Relaxed point defects in TaSb17Li6O48 (C2/m)

Each is one defect in a periodic cell, named by the atoms that it adds and removes. Nearby atoms may have rearranged, and its site needn't be the most stable one. Unless it was free, the lattice is the bulk crystal's, which may come from another functional.

Li in place of one O atom (Li7O47Sb17Ta, charge -2, atomic moments summing to 0.8 μB), loosely relaxed in r2SCAN:
72
Lattice="9.3273 0 0.0099 -0.3254 0 9.323 4.6636 -9.2589 0.005" pbc="T T T"
Ta 13.971 -9.226 0.021
Li 4.664 -6.175 0.01
Li 4.652 -0.018 0.024
O 10.18 -4.714 0.824
O 5.653 -4.588 0.825
O 5.655 -1.585 0.82
O 0.856 -1.435 0.824
O 5.57 -7.791 0.904
O 10.221 -7.683 0.883
O 3.287 -3.092 1.363
O 12.488 -9.226 1.463
O 3.189 -6.159 1.454
O 7.826 -6.218 1.461
O 7.933 -3.074 1.517
O 3.171 -0.072 1.519
Sb 11.542 -7.64 2.34
Sb 11.515 -4.676 2.299
Sb 6.899 -4.578 2.318
Sb 6.89 -1.589 2.32
Sb 6.895 -7.818 2.358
Sb 2.13 -1.539 2.382
O 5.906 -3.086 3.146
O 5.883 -9.203 3.248
O 10.562 -9.25 3.163
O 5.911 -6.189 3.167
O 10.561 -6.215 3.207
O 8.221 -7.778 3.8
O 12.872 -7.65 3.789
O 3.57 -4.658 3.836
O 8.111 -4.676 3.807
O 8.087 -1.476 3.82
O 3.558 -1.536 3.882
Li 2.533 -3.187 4.547
Sb 9.149 -3.062 4.528
Li 4.496 -9.244 4.675
Sb 4.482 -6.178 4.664
Li 9.179 -6.169 4.655
Li 4.817 -3.082 4.683
Sb 4.482 -0.012 4.671
O 10.067 -7.77 5.539
O 10.237 -4.541 5.543
O 5.452 -1.488 5.546
O 5.413 -7.655 5.554
O 5.435 -4.698 5.554
O 0.809 -1.572 5.61
O 12.388 -9.24 6.097
O 3.037 -6.194 6.148
O 7.746 -6.184 6.124
O 7.703 -3.095 6.099
O 7.707 -9.236 6.167
O 3.113 -3.071 6.23
Sb 11.396 -7.793 6.975
Sb 6.75 -7.649 6.984
Sb 6.767 -4.701 6.981
Sb 6.777 -1.472 6.969
Sb 2.081 -4.574 7.067
Sb 2.072 -1.584 7.062
O 5.82 -3.09 7.828
O 5.767 -0.01 7.838
O 5.814 -9.216 7.887
O 5.79 -6.18 7.867
O 10.447 -6.212 7.865
O 10.463 -3.081 7.952
O 12.715 -7.791 8.411
O 8.063 -7.696 8.44
O 8.072 -4.688 8.421
O 3.466 -4.617 8.423
O 3.455 -1.563 8.426
O 8.072 -1.449 8.399
Sb 8.96 -6.209 9.319
Sb 4.359 -3.085 9.307
Li 8.967 -3.076 9.31

Li in place of one Ta atom (Li7O48Sb17, charge -4), loosely relaxed in r2SCAN:
72
Lattice="9.3273 0 0.0099 -0.3254 0 9.323 4.6636 -9.2589 0.005" pbc="T T T"
Li 4.666 -9.25 0.008
Li 4.665 -6.325 0.009
Sb 9.33 -6.137 0.011
Li 4.665 -0.001 0.005
O 10.224 -7.629 0.906
O 10.232 -4.66 0.925
O 5.57 -4.6 0.917
O 5.559 -1.633 0.9
O 5.599 -7.681 0.978
O 0.944 -1.584 0.965
O 3.206 -6.156 1.423
O 7.87 -3.102 1.428
O 7.943 -9.258 1.478
O 7.9 -6.116 1.497
O 3.24 -3.147 1.495
O 7.785 0 1.492
Sb 6.883 -7.802 2.296
Sb 11.63 -7.679 2.291
Sb 11.585 -4.71 2.346
Sb 6.922 -4.552 2.339
Sb 6.963 -1.58 2.286
Sb 2.222 -1.458 2.289
O 10.663 -6.209 3.24
O 6 -3.054 3.234
O 5.978 0 3.241
O 6.044 -6.113 3.292
O 10.709 -3.147 3.296
O 1.364 -0.003 3.321
O 8.273 -7.756 3.744
O 12.967 -7.644 3.747
O 3.635 -4.679 3.743
O 8.302 -4.583 3.744
O 8.302 -1.617 3.742
O 3.612 -1.505 3.737
Sb 4.503 -6.165 4.666
Li 9.166 -6.203 4.672
Li 4.503 -3.058 4.666
Sb 9.166 -3.097 4.671
Li -0.161 -0.001 4.661
Sb 4.503 -0.002 4.666
O 10.058 -7.758 5.602
O 5.367 -7.644 5.596
O 5.367 -4.679 5.594
O 10.033 -4.583 5.595
O 0.701 -1.617 5.591
O 5.396 -1.505 5.594
O 12.306 -9.258 6.018
O 2.961 -6.115 6.043
O 7.624 -3.149 6.045
O 7.669 -6.207 6.104
O 3.005 -3.052 6.098
O 3.028 -0.002 6.092
Sb 6.747 -4.709 6.999
Sb 2.084 -4.552 6.991
Sb 2.039 -1.582 7.047
Sb 6.786 -1.459 7.042
Sb 11.447 -7.802 7.05
Sb 6.706 -7.682 7.051
O 10.429 -6.115 7.844
O 5.768 -3.146 7.841
O 1.219 -0.002 7.84
O 5.799 -6.16 7.909
O 10.462 -3.106 7.914
O 5.726 -0.003 7.861
O 12.726 -7.678 8.374
O 8.11 -7.628 8.438
O 8.099 -4.661 8.421
O 3.436 -4.6 8.413
O 3.444 -1.633 8.433
O 8.069 -1.583 8.36
Sb 4.339 -3.125 9.327
Li 9.005 -2.938 9.33

Li in place of one Ta atom (Li7O48Sb17, charge -3, atomic moments summing to 0.8 μB), loosely relaxed in r2SCAN:
72
Lattice="9.3273 0 0.0099 -0.3254 0 9.323 4.6636 -9.2589 0.005" pbc="T T T"
Sb 9.329 -6.146 0.011
Sb 4.665 -3.115 0.005
Li 9.329 -2.955 0.011
Li 0.001 0.001 0.002
Li 4.665 -0.001 0.005
O 10.221 -7.636 0.909
O 10.232 -4.669 0.924
O 5.569 -4.592 0.917
O 5.554 -1.626 0.906
O 5.588 -7.692 0.968
O 0.939 -1.571 0.958
O 3.211 -6.166 1.421
O 7.872 -3.092 1.426
O 7.917 -9.255 1.461
O 7.884 -6.128 1.491
O 3.223 -3.135 1.488
O 7.787 -0.002 1.493
Sb 6.894 -7.793 2.312
Sb 11.623 -7.681 2.299
Sb 11.586 -4.716 2.344
Sb 6.923 -4.546 2.337
Sb 6.956 -1.578 2.296
Sb 2.234 -1.468 2.303
O 10.66 -6.208 3.241
O 5.997 -3.056 3.236
O 5.974 0 3.245
O 6.037 -6.125 3.273
O 10.703 -3.136 3.279
O 1.346 -0.004 3.296
O 8.272 -7.76 3.746
O 3.633 -4.681 3.742
O 8.298 -4.58 3.745
O 8.297 -1.613 3.749
O 3.613 -1.5 3.737
O 12.963 -7.648 3.752
Sb 4.502 -6.168 4.667
Li 9.166 -6.197 4.672
Li 4.502 -3.064 4.666
Sb 9.167 -3.093 4.671
Li -0.161 -0.001 4.662
Sb 4.502 -0.001 4.666
O 10.057 -7.762 5.601
O 5.373 -7.648 5.589
O 5.371 -4.681 5.593
O 10.036 -4.58 5.596
O 0.706 -1.613 5.586
O 5.397 -1.501 5.591
O 12.323 -9.257 6.043
O 7.672 -6.206 6.102
O 2.967 -6.125 6.06
O 3.008 -3.053 6.097
O 7.632 -3.137 6.064
O 3.032 -0.002 6.088
Sb 11.436 -7.793 7.037
Sb 6.713 -7.683 7.042
Sb 6.746 -4.715 7.001
Sb 2.083 -4.545 6.994
Sb 2.046 -1.579 7.039
Sb 6.775 -1.469 7.026
O 5.784 -3.133 7.847
O 1.218 -0.001 7.84
O 5.797 -6.17 7.912
O 10.447 -6.127 7.851
O 10.458 -3.095 7.917
O 5.752 -0.006 7.877
O 12.732 -7.692 8.383
O 8.115 -7.635 8.431
O 8.1 -4.669 8.421
O 3.436 -4.591 8.414
O 3.447 -1.625 8.43
O 8.078 -1.573 8.367
Li 4.34 -6.305 9.327

Li in place of one Sb atom (Li7O48Sb16Ta, charge -4), loosely relaxed in r2SCAN:
72
Lattice="9.3273 0 0.0099 -0.3254 0 9.323 4.6636 -9.2589 0.005" pbc="T T T"
Li 4.677 -6.22 0.006
O 10.209 -4.675 0.937
O 0.919 -1.477 0.944
O 5.579 -7.783 0.961
O 10.18 -7.633 0.972
O 5.516 -4.603 0.977
O 5.51 -1.624 0.972
O 3.175 -6.171 1.395
O 3.179 -3.108 1.443
O 7.829 -3.08 1.397
O 3.219 -0.002 1.432
O 7.851 -6.16 1.467
O 7.82 -0.003 1.466
Sb 6.911 -7.802 2.335
Sb 11.592 -7.65 2.332
Sb 11.585 -4.686 2.338
Sb 6.925 -4.565 2.335
Sb 6.912 -1.607 2.345
Sb 2.25 -1.476 2.33
O 10.673 -9.241 3.193
O 10.664 -3.11 3.231
O 6.032 -6.157 3.25
O 10.671 -6.174 3.262
O 6.012 -3.096 3.275
O 1.318 -0.005 3.267
O 8.283 -7.794 3.75
O 13.006 -7.631 3.689
O 3.637 -4.679 3.725
O 8.334 -4.591 3.694
O 8.332 -1.618 3.697
O 3.59 -1.504 3.719
Li 13.795 -9.258 4.718
Sb 4.48 -6.165 4.697
Li 9.167 -6.188 4.678
Sb 9.106 -3.1 4.737
Li 4.56 -3.023 4.724
Sb 4.533 -0.029 4.709
O 10.105 -4.591 5.544
O 0.781 -1.617 5.539
O 5.355 -1.451 5.549
O 10.016 -7.719 5.557
O 5.433 -7.639 5.552
O 5.386 -4.687 5.565
O 12.423 -9.179 5.99
O 7.635 -9.235 6.123
O 3.002 -6.165 6.109
O 7.702 -6.143 6.123
O 7.704 -3.176 6.083
O 3.06 -3.109 6.123
Sb 11.394 -8.002 6.981
Sb 6.746 -7.616 7.007
Sb 2.087 -4.598 6.999
Sb 6.749 -4.609 7.004
Sb 2.103 -1.615 6.988
Li 6.699 -1.476 6.966
O 5.857 -9.257 7.866
O 10.485 -6.164 7.876
O 5.792 -6.146 7.886
O 5.798 -3.173 7.915
O 10.448 -3.092 7.876
O 10.38 -9.183 7.981
O 12.786 -7.774 8.421
O 8.111 -4.684 8.448
O 8.128 -1.414 8.419
O 8.053 -7.638 8.467
O 3.397 -4.6 8.462
O 3.4 -1.619 8.455
Ta 8.93 -0.061 9.231
Sb 9.029 -6.165 9.304
Sb 4.401 -3.108 9.265
Li 8.969 -3.031 9.287
Li 4.38 0 9.283

Li in place of one Sb atom (Li7O48Sb16Ta, charge -3, atomic moments summing to 0.8 μB), loosely relaxed in r2SCAN:
72
Lattice="9.3273 0 0.0099 -0.3254 0 9.323 4.6636 -9.2589 0.005" pbc="T T T"
Li 4.676 -6.221 0.007
O 10.208 -7.654 0.93
O 10.218 -4.681 0.928
O 0.925 -1.471 0.948
O 5.572 -7.789 0.954
O 5.516 -4.601 0.978
O 5.519 -1.614 0.954
O 3.187 -6.175 1.403
O 3.184 -3.104 1.448
O 7.832 -3.081 1.4
O 3.226 -0.004 1.444
O 7.848 -6.166 1.466
O 7.817 -0.002 1.464
Sb 6.906 -7.8 2.329
Sb 11.591 -7.648 2.329
Sb 11.586 -4.689 2.337
Sb 6.922 -4.563 2.337
Sb 6.911 -1.609 2.339
Sb 2.262 -1.484 2.34
O 10.666 -9.241 3.2
O 6.026 -6.163 3.248
O 10.654 -6.18 3.246
O 10.667 -3.105 3.233
O 6.006 -3.087 3.279
O 1.332 -0.009 3.272
O 8.28 -7.774 3.749
O 12.984 -7.645 3.711
O 3.625 -4.683 3.735
O 8.33 -4.589 3.695
O 8.32 -1.609 3.706
O 3.612 -1.504 3.739
Sb 4.486 -6.166 4.683
Li 9.163 -6.172 4.675
Sb 9.102 -3.099 4.736
Sb 4.51 -0.004 4.685
Li 9.145 -0.006 4.68
Li 4.586 -3.014 4.755
O 10.106 -4.589 5.546
O 0.761 -1.607 5.547
O 5.396 -7.654 5.573
O 10.031 -7.718 5.561
O 5.376 -4.693 5.572
O 5.398 -1.371 5.604
O 12.398 -9.204 6.01
O 7.642 -9.235 6.117
O 2.998 -6.173 6.109
O 7.689 -6.153 6.11
O 7.695 -3.176 6.08
O 3.061 -3.096 6.117
Sb 11.397 -7.917 6.972
Sb 6.742 -7.617 7.005
Sb 2.087 -4.584 6.997
Sb 6.748 -4.616 7.003
Sb 2.096 -1.613 6.988
Li 6.743 -1.524 6.996
O 5.852 -9.257 7.863
O 10.392 -9.204 7.942
O 5.797 -6.152 7.896
O 10.487 -6.178 7.868
O 5.798 -3.173 7.91
O 10.446 -3.089 7.879
O 12.76 -7.798 8.402
O 8.073 -7.649 8.449
O 8.12 -4.691 8.437
O 3.408 -1.613 8.446
O 8.122 -1.406 8.417
O 3.396 -4.602 8.455
Sb 9.018 -6.167 9.313
Sb 4.402 -3.11 9.263
Li 8.963 -3.038 9.285
Ta 8.946 -0.077 9.251
Li 4.346 -0.01 9.294

Ta in place of one O atom (Li6O47Sb17Ta2, charge +1), loosely relaxed in r2SCAN:
72
Lattice="9.3273 0 0.0099 -0.3254 0 9.323 4.6636 -9.2589 0.005" pbc="T T T"
Ta 4.673 -9.235 0.033
Sb 9.3 -6.181 0.018
O 5.542 -4.611 0.885
O 5.556 -1.559 0.874
O 5.531 -7.837 1.033
O 10.156 -7.616 1.017
O 10.027 -4.626 0.987
O 9.947 -1.6 0.992
O 7.772 -3.097 1.316
O 12.415 -9.204 1.403
O 7.752 -6.211 1.396
O 3.143 -6.097 1.397
O 3.3 -3.082 1.369
O 3.127 -0.087 1.408
Sb 6.779 -4.627 2.337
Ta 9.532 -3.096 2.302
Sb 6.791 -1.538 2.325
Sb 6.973 -7.812 2.372
Sb 11.606 -7.608 2.357
Sb 2.381 -4.675 2.512
Sb 2.371 -1.495 2.538
O 5.999 -3.077 3.248
O 10.726 -9.221 3.304
O 6.072 -6.211 3.312
O 6.094 -9.196 3.392
O 10.758 -6.222 3.387
O 8.427 -4.485 3.401
O 8.426 -1.69 3.396
O 8.405 -7.762 3.706
O 13.053 -7.667 3.702
O 3.842 -4.71 3.776
O 3.834 -1.467 3.787
Li 4.526 -9.231 4.661
Sb 9.22 -9.203 4.745
Sb 4.544 -6.233 4.74
Li 9.197 -6.186 4.659
Li 4.559 -3.091 4.74
Sb 9.405 -3.082 4.998
O 5.329 -7.718 5.705
O 9.982 -7.698 5.692
O 5.348 -4.688 5.67
O 5.351 -1.498 5.656
O 9.929 -4.725 5.877
O 2.805 -3.085 5.937
O 0.598 -1.438 5.872
O 12.256 -9.227 5.985
O 7.618 -6.19 6.012
O 7.656 -9.248 6.108
O 2.983 -6.183 6.112
O 7.672 -3.092 6.051
Sb 11.409 -7.777 7.02
Sb 6.776 -7.654 7.028
Sb 6.744 -4.727 7.001
Sb 6.746 -1.444 6.985
Sb 2.132 -4.589 7.065
Sb 2.139 -1.579 7.06
O 5.92 -3.088 7.91
O 5.949 -9.252 8.022
O 10.503 -9.238 7.951
O 5.871 -6.202 7.983
O 10.596 -6.174 8.035
O 10.598 -3.08 8.024
O 8.162 -4.703 8.329
O 3.609 -4.58 8.294
O 3.612 -1.594 8.29
O 8.151 -1.422 8.296
O 12.822 -7.829 8.371
O 8.192 -7.672 8.376
Li 8.916 -3.05 8.844
Li 9.019 -9.241 9.324
Li 4.348 -6.192 9.318
Sb 4.364 -3.084 9.304

Ta in place of one O atom (Li6O47Sb17Ta2, charge +3), loosely relaxed in r2SCAN:
72
Lattice="9.3273 0 0.0099 -0.3254 0 9.323 4.6636 -9.2589 0.005" pbc="T T T"
Sb 9.389 -6.178 0.04
Sb 4.714 -3.054 0.018
Li 9.397 -3.079 0.047
Li 4.715 -0.015 0.02
O 5.536 -7.787 0.827
O 5.612 -4.569 0.85
O 5.652 -1.608 0.904
O 0.969 -1.416 0.933
O 10.253 -7.663 0.986
O 10.187 -4.721 1.097
O 7.827 -6.169 1.396
O 7.952 -9.199 1.53
O 3.226 -6.187 1.485
O 3.229 -3.058 1.497
O 7.988 -3.13 1.479
O 7.926 -0.059 1.451
Sb 6.84 -7.757 2.226
Sb 6.936 -4.581 2.241
Sb 11.695 -7.758 2.283
Sb 2.346 -4.65 2.311
Sb 6.988 -1.664 2.335
Sb 2.29 -1.435 2.364
O 5.899 -6.133 3.101
O 6.064 -3.158 3.243
O 6.102 -0.069 3.154
O 6.027 -9.204 3.272
O 10.704 -3.111 3.26
O 10.713 -6.287 3.386
O 8.096 -7.339 3.724
O 12.938 -7.685 3.806
O 3.584 -4.675 3.806
O 8.336 -1.642 3.76
O 3.647 -1.522 3.778
O 8.367 -4.765 3.863
Li 4.548 -3.16 4.63
Sb 4.425 -6.173 4.708
Li 6.886 -6.148 4.667
Sb 9.214 -3.078 4.686
Li -0.1 -0.016 4.672
Ta 9.399 -6.426 4.769
Sb 4.656 -0.185 4.755
O 5.624 -7.563 5.473
O 5.694 -4.821 5.458
O 5.488 -1.744 5.533
O 10.122 -4.697 5.573
O 0.766 -1.635 5.596
O 7.639 -0.03 5.977
O 7.767 -3.169 6.146
O 3.069 -3.136 6.126
O 7.966 -6.272 6.185
O 3.186 -6.061 6.226
O 2.996 -0.058 6.171
Sb 11.298 -7.791 6.895
Sb 2.122 -1.656 7.02
Sb 6.794 -1.501 6.953
Sb 6.779 -7.748 7.084
Sb 6.788 -4.683 7.102
Sb 2.182 -4.566 7.12
O 5.697 -0.082 7.745
O 5.864 -6.215 7.872
O 5.853 -3.108 7.857
O 10.458 -3.116 7.906
O 1.157 -0.039 7.859
O 10.56 -6.065 8.036
O 12.663 -7.915 8.336
O 8.108 -1.511 8.384
O 8.169 -7.676 8.451
O 8.156 -4.689 8.463
O 3.492 -4.567 8.525
O 3.432 -1.601 8.475
Li 4.329 -6.19 9.298
Ta 8.978 -0.036 9.262

Ta in place of one O atom (Li6O47Sb17Ta2, charge +5), loosely relaxed in r2SCAN:
72
Lattice="9.3273 0 0.0099 -0.3254 0 9.323 4.6636 -9.2589 0.005" pbc="T T T"
Sb 9.421 -6.129 0.127
O 5.551 -7.749 0.853
O 10.224 -7.685 0.948
O 5.514 -4.589 0.857
O 5.597 -1.562 0.892
O 0.961 -1.426 0.928
O 10.309 -4.664 1.039
O 7.912 -9.206 1.415
O 3.224 -6.232 1.351
O 7.887 -3.105 1.371
O 3.232 -3.007 1.383
O 7.867 -0.053 1.398
O 7.922 -6.153 1.518
Sb 6.851 -7.792 2.228
Sb 11.684 -7.724 2.237
Sb 6.869 -4.535 2.2
Sb 2.502 -4.66 2.324
Sb 6.939 -1.631 2.303
Sb 2.316 -1.445 2.326
O 10.717 -9.248 3.231
O 6.118 -6.147 3.216
O 6.005 -3.126 3.226
O 6.054 -9.225 3.272
O 10.642 -6.248 3.251
O 10.737 -3.039 3.277
O 8.336 -7.776 3.716
O 12.99 -7.647 3.683
O 8.362 -4.516 3.685
O 8.315 -1.559 3.692
O 3.703 -1.503 3.708
Ta 9.125 -6.143 4.374
Li 4.533 -9.207 4.623
Sb 4.546 -6.179 4.632
Li 4.613 -3.021 4.697
Sb 9.245 -2.933 4.657
Sb 4.577 -0.087 4.664
O 5.367 -4.634 5.532
O 5.408 -7.642 5.566
O 9.978 -7.603 5.582
O 9.99 -4.7 5.573
O 0.728 -1.504 5.622
O 5.41 -1.529 5.598
O 12.299 -9.204 5.929
O 7.665 -6.138 5.864
O 2.977 -3.113 5.904
O 7.722 -9.226 6.044
O 2.998 -6.141 6.023
O 7.708 -3.081 6.038
Sb 2.17 -1.613 6.944
Sb 6.817 -1.43 6.944
Sb 11.535 -7.764 6.999
Sb 6.748 -7.673 6.985
Li 9.107 -6.08 6.969
Sb 6.73 -4.625 6.977
Sb 2.228 -4.537 7.006
O 10.518 -9.206 7.831
O 5.902 -6.147 7.857
O 10.654 -6.141 7.922
O 10.548 -3.096 7.856
O 5.936 -3.04 7.87
O 1.294 -0.007 7.866
O 8.304 -7.498 8.208
O 8.3 -4.758 8.228
O 12.902 -7.806 8.331
O 3.61 -4.539 8.33
O 3.561 -1.569 8.295
O 8.2 -1.437 8.295
Li 4.368 -6.179 9.238
Li 9.055 -9.225 9.253
Li 9.108 -3.082 9.303
Sb 4.397 -3.022 9.277
Ta -0.26 -0.046 9.272

Ta in place of one O atom (Li6O47Sb17Ta2, charge +7), loosely relaxed in r2SCAN:
72
Lattice="9.3273 0 0.0099 -0.3254 0 9.323 4.6636 -9.2589 0.005" pbc="T T T"
Li 9.38 -9.253 0.032
Ta 4.646 -9.048 0.033
Sb 9.315 -6.276 0.032
Li 4.711 -6.124 0.028
Sb 4.683 -3.071 0.03
Ta 9.41 -3.015 0.288
O 10.183 -7.665 1.034
O 10.208 -4.665 1.033
O 5.546 -7.833 1.061
O 5.443 -4.532 1.088
O 5.435 -1.622 1.101
O 0.899 -1.523 1.126
O 7.901 -9.088 1.349
O 3.238 -6.336 1.326
O 7.788 -6.128 1.447
O 7.818 -3.077 1.387
O 7.788 -0.04 1.446
O 2.999 -3.087 1.549
Sb 2.534 -4.869 2.285
Sb 2.545 -1.299 2.308
Sb 11.573 -7.702 2.418
Sb 6.863 -4.588 2.423
Sb 6.863 -1.564 2.431
Sb 6.975 -7.709 2.455
O 6.05 -6.161 3.339
O 10.76 -6.114 3.292
O 1.475 -0.024 3.319
O 6.159 -3.081 3.432
O 6.041 -0.004 3.352
O 8.47 -4.564 3.604
O 8.467 -1.593 3.614
O 8.388 -7.737 3.775
O 13.009 -7.687 3.752
O 3.733 -4.652 3.753
O 3.739 -1.539 3.768
Sb 4.481 -6.218 4.743
Li 9.211 -6.145 4.74
Sb 8.953 -3.081 4.73
Li -0.124 -0.011 4.729
Sb 9.151 -9.235 4.762
Li 4.528 -3.096 4.762
O 9.966 -7.753 5.707
O 5.335 -7.679 5.698
O 5.211 -4.697 5.732
O 5.253 -1.491 5.716
O 9.894 -4.461 5.811
O 9.866 -1.717 5.831
O 2.922 -6.194 6.108
O 7.625 -6.1 6.135
O 2.953 -3.073 6.14
O 7.502 -3.102 6.128
O 2.93 -0.001 6.111
O 7.641 -0.042 6.143
Sb 11.359 -7.797 7.028
Sb 6.753 -7.637 7.031
Sb 2.155 -4.604 7.029
Sb 2.12 -1.565 7.043
Sb 6.644 -1.453 7.043
Sb 6.598 -4.737 7.063
Li 9.053 -3.215 7.123
O 10.523 -6.155 7.974
O 5.866 -3.084 7.999
O 1.173 -0.012 7.974
O 5.885 -6.202 8.106
O 5.915 -0.01 8.104
O 10.524 -3.093 8.167
O 12.808 -7.753 8.384
O 8.188 -7.702 8.362
O 8.228 -1.686 8.436
O 3.457 -4.57 8.488
O 8.211 -4.57 8.466
O 3.427 -1.587 8.505

Ta in place of one O atom (Li6O47Sb17Ta2, charge +2, atomic moments summing to 0.8 μB), loosely relaxed in r2SCAN:
72
Lattice="9.3273 0 0.0099 -0.3254 0 9.323 4.6636 -9.2589 0.005" pbc="T T T"
Ta 4.652 -9.215 0.024
Sb 9.296 -6.183 0.029
O 5.519 -4.61 0.889
O 5.531 -1.56 0.879
O 5.527 -7.852 1.043
O 10.149 -7.61 1.039
O 10.049 -4.606 1.049
O 9.977 -1.605 1.051
O 3.307 -3.089 1.335
O 7.755 -3.092 1.311
O 12.409 -9.207 1.407
O 7.746 -6.213 1.401
O 3.163 -6.136 1.354
O 3.146 -0.069 1.381
Sb 6.757 -4.633 2.336
Ta 9.461 -3.089 2.336
Sb 6.768 -1.53 2.326
Sb 6.966 -7.817 2.375
Sb 11.603 -7.61 2.367
Sb 2.455 -4.676 2.413
Sb 2.419 -1.506 2.461
O 5.989 -3.077 3.249
O 10.714 -9.215 3.31
O 6.055 -6.217 3.309
O 10.783 -6.144 3.357
O 8.391 -4.5 3.41
O 8.395 -1.68 3.41
O 1.441 -0.003 3.36
O 8.391 -7.771 3.709
O 13.042 -7.655 3.708
O 3.848 -4.691 3.746
O 3.834 -1.483 3.765
Li 4.53 -9.229 4.665
Sb 4.537 -6.222 4.75
Li 9.198 -6.188 4.656
Li 4.554 -3.089 4.75
Sb 9.204 -9.216 4.751
Sb 9.407 -3.09 5.044
O 5.338 -7.711 5.698
O 9.987 -7.706 5.676
O 5.347 -4.684 5.672
O 5.354 -1.501 5.656
O 9.914 -4.743 5.9
O 2.777 -3.085 5.927
O 0.58 -1.432 5.89
O 12.267 -9.223 5.994
O 7.627 -6.191 6.016
O 7.649 -9.251 6.109
O 2.976 -6.18 6.114
O 7.67 -3.095 6.071
Sb 11.398 -7.776 7.017
Sb 6.777 -7.654 7.032
Sb 6.759 -4.733 7.001
Sb 6.762 -1.441 6.983
Sb 2.124 -4.586 7.073
Sb 2.128 -1.577 7.065
O 5.943 -3.088 7.908
O 5.945 -9.25 8.035
O 10.513 -9.242 7.953
O 5.881 -6.198 7.987
O 1.279 -3.079 8.033
O 10.6 -6.176 8.05
O 3.615 -4.579 8.282
O 3.616 -1.595 8.278
O 8.16 -1.417 8.322
O 12.829 -7.831 8.369
O 8.203 -7.671 8.373
O 8.174 -4.698 8.359
Li 8.928 -3.044 8.85
Li 9.026 -9.238 9.307
Li 4.366 -6.193 9.298
Sb 4.397 -3.084 9.258

Ta in place of one O atom (Li6O47Sb17Ta2, charge +4, atomic moments summing to 0.9 μB), loosely relaxed in r2SCAN:
72
Lattice="9.3273 0 0.0099 -0.3254 0 9.323 4.6636 -9.2589 0.005" pbc="T T T"
Sb 9.44 -6.138 0.126
O 5.562 -7.751 0.85
O 5.498 -4.578 0.874
O 5.595 -1.555 0.892
O 0.953 -1.417 0.922
O 10.212 -7.706 0.954
O 10.3 -4.665 1.032
O 3.198 -6.271 1.29
O 3.206 -2.953 1.317
O 7.914 -9.213 1.411
O 7.882 -3.101 1.372
O 7.859 -0.069 1.384
O 7.934 -6.151 1.481
Sb 6.873 -7.787 2.219
Sb 11.69 -7.729 2.236
Sb 6.879 -4.544 2.199
Sb 2.533 -4.657 2.29
Sb 6.927 -1.631 2.308
Sb 2.301 -1.442 2.33
O 10.605 -6.301 3.248
O 6.198 -6.16 3.212
O 6.003 -3.136 3.223
O 6.033 -0.004 3.218
O 6.055 -9.21 3.263
O 10.676 -2.966 3.264
O 8.333 -7.792 3.724
O 12.972 -7.699 3.672
O 8.368 -4.505 3.685
O 3.697 -1.513 3.709
O 8.277 -1.548 3.714
Ta 9.129 -6.144 4.371
Li 4.532 -9.205 4.623
Sb 4.542 -6.16 4.62
Li 4.623 -3.04 4.711
Sb 9.246 -2.917 4.651
Sb 4.575 -0.094 4.659
O 5.401 -7.636 5.577
O 9.966 -7.611 5.597
O 9.993 -4.695 5.568
O 5.413 -4.613 5.597
O 0.724 -1.491 5.63
O 5.409 -1.531 5.603
O 12.295 -9.204 5.935
O 7.671 -6.147 5.874
O 2.974 -3.116 5.901
O 7.72 -9.229 6.041
O 2.976 -6.15 6.061
O 7.732 -3.066 6.054
Sb 2.17 -1.611 6.937
Sb 6.822 -1.432 6.946
Sb 11.53 -7.762 7
Sb 6.745 -7.666 6.985
Li 9.108 -6.101 6.97
Sb 6.746 -4.621 7
Sb 2.224 -4.54 7.005
O 10.523 -9.209 7.839
O 5.92 -6.15 7.888
O 10.642 -6.141 7.941
O 10.552 -3.092 7.857
O 5.958 -3.026 7.903
O 1.3 -0.009 7.871
O 8.305 -7.507 8.208
O 8.317 -4.761 8.226
O 12.904 -7.807 8.323
O 3.612 -4.53 8.329
O 3.58 -1.561 8.264
O 8.208 -1.435 8.292
Li 9.052 -9.223 9.248
Li 4.367 -6.179 9.243
Li 9.115 -3.076 9.311
Sb 4.392 -3.007 9.275
Ta -0.263 -0.039 9.273

Ta in place of one O atom (Li6O47Sb17Ta2, charge +6, atomic moments summing to 0.7 μB), loosely relaxed in r2SCAN:
72
Lattice="9.3273 0 0.0099 -0.3254 0 9.323 4.6636 -9.2589 0.005" pbc="T T T"
Sb 9.351 -6.172 0.074
O 5.562 -4.596 0.824
O 5.529 -7.737 0.871
O 10.281 -7.624 0.949
O 10.169 -4.617 0.886
O 5.585 -1.565 0.909
O 0.972 -1.435 0.953
O 7.921 -9.178 1.398
O 7.889 -3.086 1.38
O 3.244 -3.036 1.426
O 7.87 -0.017 1.419
O 7.918 -6.153 1.502
O 3.272 -6.085 1.5
Sb 2.242 -4.584 2.149
Sb 6.849 -7.776 2.224
Sb 6.87 -4.52 2.205
Sb 11.701 -7.681 2.273
Sb 6.945 -1.612 2.311
Sb 2.35 -1.413 2.325
O 10.727 -9.222 3.241
O 6.145 -6.147 3.234
O 10.671 -6.114 3.238
O 6.008 -3.115 3.232
O 6.079 -9.216 3.282
O 1.448 -3.091 3.264
O 8.378 -7.778 3.687
O 12.988 -7.645 3.713
O 8.37 -4.513 3.681
O 8.341 -1.568 3.695
O 3.719 -1.501 3.705
Ta 9.098 -6.145 4.386
Li 4.534 -9.258 4.621
Sb 4.597 -6.233 4.69
Li 4.614 -3.018 4.693
Sb 9.227 -2.949 4.692
Sb 4.593 -0.084 4.671
O 5.38 -4.639 5.523
O 5.426 -7.717 5.573
O 9.998 -7.584 5.564
O 9.984 -4.71 5.582
O 0.769 -1.517 5.589
O 5.421 -1.532 5.593
O 7.66 -6.162 5.842
O 12.309 -9.208 5.948
O 3.001 -3.136 5.916
O 7.739 -9.24 6.053
O 3.02 -6.151 6.053
O 7.707 -3.08 6.051
Li 9.123 -6.1 6.932
Sb 2.185 -1.634 6.946
Sb 11.544 -7.767 7.018
Sb 6.748 -7.708 6.99
Sb 6.718 -4.637 6.966
Sb 2.225 -4.546 7.015
Sb 6.809 -1.429 6.953
O 10.501 -9.206 7.826
O 5.891 -6.174 7.826
O 10.531 -3.1 7.84
O 10.639 -6.151 7.927
O 5.932 -3.049 7.863
O 1.294 -0.032 7.877
O 8.301 -7.554 8.201
O 8.274 -4.795 8.178
O 3.555 -1.586 8.32
O 8.181 -1.433 8.32
O 12.892 -7.806 8.369
O 3.575 -4.551 8.376
Li 4.392 -6.171 9.24
Li 9.023 -3.059 9.215
Li 9.086 -9.252 9.273
Sb 4.421 -3.036 9.272
Ta -0.256 -0.052 9.288
